Relaxed structures from a DFT study of the reaction BH3(g) → BH2* + H* (dissociative adsorption; BH2 goes to the C atom and H to the Si atom) at two bonded surface atoms (bare Si and bare C) on otherwise H-covered 4H-SiC(11-20)

They can include metastable forms and reference structures, such as a clean host or a free molecule. Learned potentials proposed many of the starting structures, and made any amorphous part.

A slab (BC40H33Si40), relaxed in r2SCAN+rVV10 with the first 32 atoms held:
114
Lattice="10.6518 0 0 0 10.0684 0 0 0 25" pbc="T T F"
H 0.185 2.021 6
H 5.511 2.021 6
H 3.736 4.538 6
H 9.062 4.538 6
H 1.59 7.055 6
H 6.916 7.055 6
H 3.365 9.572 6
H 8.691 9.572 6
H 3.172 2.25 6.335
H 8.498 2.25 6.335
H 1.397 4.767 6.335
H 6.723 4.767 6.335
H 3.929 7.284 6.335
H 9.255 7.284 6.335
H 0.379 9.801 6.335
H 5.704 9.801 6.335
Si 2.663 0 7.217
Si 7.989 0 7.217
C 2.663 1.89 7.217
C 7.989 1.89 7.217
Si 0.888 2.517 7.217
Si 6.213 2.517 7.217
C 0.888 4.407 7.217
C 6.213 4.407 7.217
Si 4.438 5.034 7.217
Si 9.764 5.034 7.217
C 4.438 6.924 7.217
C 9.764 6.924 7.217
Si 0.888 7.551 7.217
Si 6.213 7.551 7.217
C 0.888 9.441 7.217
C 6.213 9.441 7.217
Si 5.319 0.004 8.74
Si 10.641 0.005 8.737
C -0.001 1.896 8.743
C 5.325 1.895 8.742
Si 3.556 2.516 8.739
Si 8.879 2.521 8.74
C 3.55 4.399 8.746
C 8.882 4.402 8.744
Si 1.779 5.039 8.742
Si 7.112 5.036 8.739
C 1.776 6.929 8.748
C 7.1 6.928 8.744
Si 3.546 7.557 8.738
Si 8.87 7.555 8.738
C 3.547 9.436 8.744
C 8.872 9.436 8.744
Si 2.656 0.004 10.275
Si 7.984 0.003 10.28
C 2.662 1.896 10.274
C 7.99 1.894 10.275
Si 0.888 2.52 10.279
Si 6.217 2.522 10.281
C 0.888 4.409 10.276
C 6.231 4.411 10.272
Si 4.46 5.037 10.257
Si 9.761 5.035 10.283
C 4.432 6.929 10.28
C 9.76 6.928 10.273
Si 0.876 7.557 10.279
Si 6.214 7.554 10.284
C 0.882 9.44 10.271
C 6.21 9.437 10.273
Si 5.322 0.005 11.809
Si 10.643 0.005 11.804
C 5.324 1.883 11.808
C 10.65 1.889 11.813
Si 3.563 2.505 11.809
Si 8.877 2.521 11.815
C 3.522 4.395 11.826
C 8.883 4.4 11.822
Si 1.758 5.044 11.82
C 1.759 6.937 11.839
C 7.105 6.928 11.821
Si 3.529 7.573 11.807
Si 8.869 7.554 11.806
C 3.547 9.444 11.813
C 8.877 9.436 11.817
Si 7.112 5.034 11.861
Si 4.655 5.111 13.074
Si 2.669 0.02 13.343
Si 7.979 0.022 13.342
C 2.646 1.892 13.319
C 7.967 1.889 13.316
Si 0.889 2.521 13.336
Si 6.221 2.563 13.337
C 0.859 4.38 13.314
C 6.204 4.383 13.319
C 4.466 6.917 13.302
C 9.769 6.91 13.327
Si 0.826 7.593 13.346
C 0.918 9.433 13.318
C 6.234 9.424 13.312
Si 9.757 5.031 13.364
Si 6.238 7.564 13.359
H 3.16 2.264 14.215
H 8.466 2.265 14.217
H 1.369 4.713 14.228
H 3.977 7.192 14.244
H 9.241 7.275 14.214
H 0.402 9.802 14.213
H 5.727 9.78 14.218
H 1.844 6.878 14.377
H 0.204 2.049 14.574
H 5.526 2.051 14.556
H 9.085 4.567 14.602
H 6.904 7.116 14.607
H 3.369 9.623 14.569
H 8.671 9.615 14.576
H 0.457 7.914 15.517
B 1.404 7.166 15.569
H 1.111 6.067 15.953
H 2.393 7.688 16.005

A slab (BC40H33Si40), relaxed in r2SCAN+rVV10 with the first 32 atoms held:
114
Lattice="10.6518 0 0 0 10.0684 0 0 0 25" pbc="T T F"
H 0.185 2.021 6
H 5.511 2.021 6
H 3.736 4.538 6
H 9.062 4.538 6
H 1.59 7.055 6
H 6.916 7.055 6
H 3.365 9.572 6
H 8.691 9.572 6
H 3.172 2.25 6.335
H 8.498 2.25 6.335
H 1.397 4.767 6.335
H 6.723 4.767 6.335
H 3.929 7.284 6.335
H 9.255 7.284 6.335
H 0.379 9.801 6.335
H 5.704 9.801 6.335
Si 2.663 0 7.217
Si 7.989 0 7.217
C 2.663 1.89 7.217
C 7.989 1.89 7.217
Si 0.888 2.517 7.217
Si 6.213 2.517 7.217
C 0.888 4.407 7.217
C 6.213 4.407 7.217
Si 4.438 5.034 7.217
Si 9.764 5.034 7.217
C 4.438 6.924 7.217
C 9.764 6.924 7.217
Si 0.888 7.551 7.217
Si 6.213 7.551 7.217
C 0.888 9.441 7.217
C 6.213 9.441 7.217
Si 5.317 0.004 8.738
Si 10.642 0.004 8.738
C 5.325 1.896 8.742
C 10.65 1.895 8.742
Si 3.555 2.521 8.738
Si 8.88 2.521 8.738
C 3.556 4.402 8.743
C 8.879 4.402 8.746
Si 1.784 5.039 8.738
Si 7.11 5.038 8.747
C 1.777 6.929 8.742
C 7.103 6.928 8.742
Si 3.547 7.556 8.739
Si 8.873 7.555 8.738
C 3.547 9.437 8.744
C 8.872 9.436 8.744
Si 2.657 0.003 10.277
Si 7.984 0.003 10.277
C 2.662 1.896 10.272
C 7.99 1.896 10.273
Si 0.889 2.52 10.276
Si 6.217 2.521 10.275
C 0.887 4.407 10.273
C 6.22 4.407 10.296
Si 4.444 5.038 10.277
Si 9.764 5.037 10.28
C 4.439 6.93 10.274
C 9.764 6.929 10.274
Si 6.212 7.55 10.277
Si 0.886 7.554 10.277
C 0.883 9.441 10.273
C 6.21 9.438 10.273
Si 5.316 0.004 11.805
Si 10.645 0.004 11.809
C 5.319 1.891 11.802
C 10.65 1.893 11.812
Si 3.553 2.527 11.805
Si 8.883 2.523 11.808
C 3.548 4.407 11.803
C 8.875 4.404 11.825
Si 1.782 5.04 11.805
C 1.782 6.929 11.813
C 7.104 6.92 11.815
Si 3.55 7.56 11.81
Si 8.873 7.557 11.809
C 3.548 9.441 11.814
C 8.874 9.438 11.814
Si 7.106 5.032 11.85
Si 2.659 0.019 13.338
Si 7.983 0.016 13.336
C 2.647 1.891 13.315
C 7.974 1.886 13.311
Si 0.894 2.528 13.333
Si 6.221 2.51 13.32
C 0.87 4.39 13.308
Si 4.429 5.057 13.326
Si 9.782 5.058 13.336
C 4.465 6.926 13.322
C 9.789 6.928 13.313
Si 0.887 7.564 13.333
Si 6.217 7.57 13.329
C 0.914 9.426 13.312
C 6.236 9.43 13.305
C 6.183 4.388 13.384
H 3.154 2.263 14.213
H 8.472 2.261 14.212
H 1.385 4.737 14.214
H 3.957 7.295 14.22
H 9.281 7.294 14.213
H 0.4 9.771 14.218
H 5.722 9.77 14.214
H 5.515 2.017 14.54
H 3.704 4.581 14.537
H 6.956 7.129 14.547
H 0.204 2.061 14.573
H 9.102 4.614 14.583
H 1.576 7.094 14.573
H 3.346 9.624 14.578
H 8.665 9.619 14.578
B 6.565 4.595 14.874
H 7.307 3.848 15.446
H 5.981 5.379 15.567
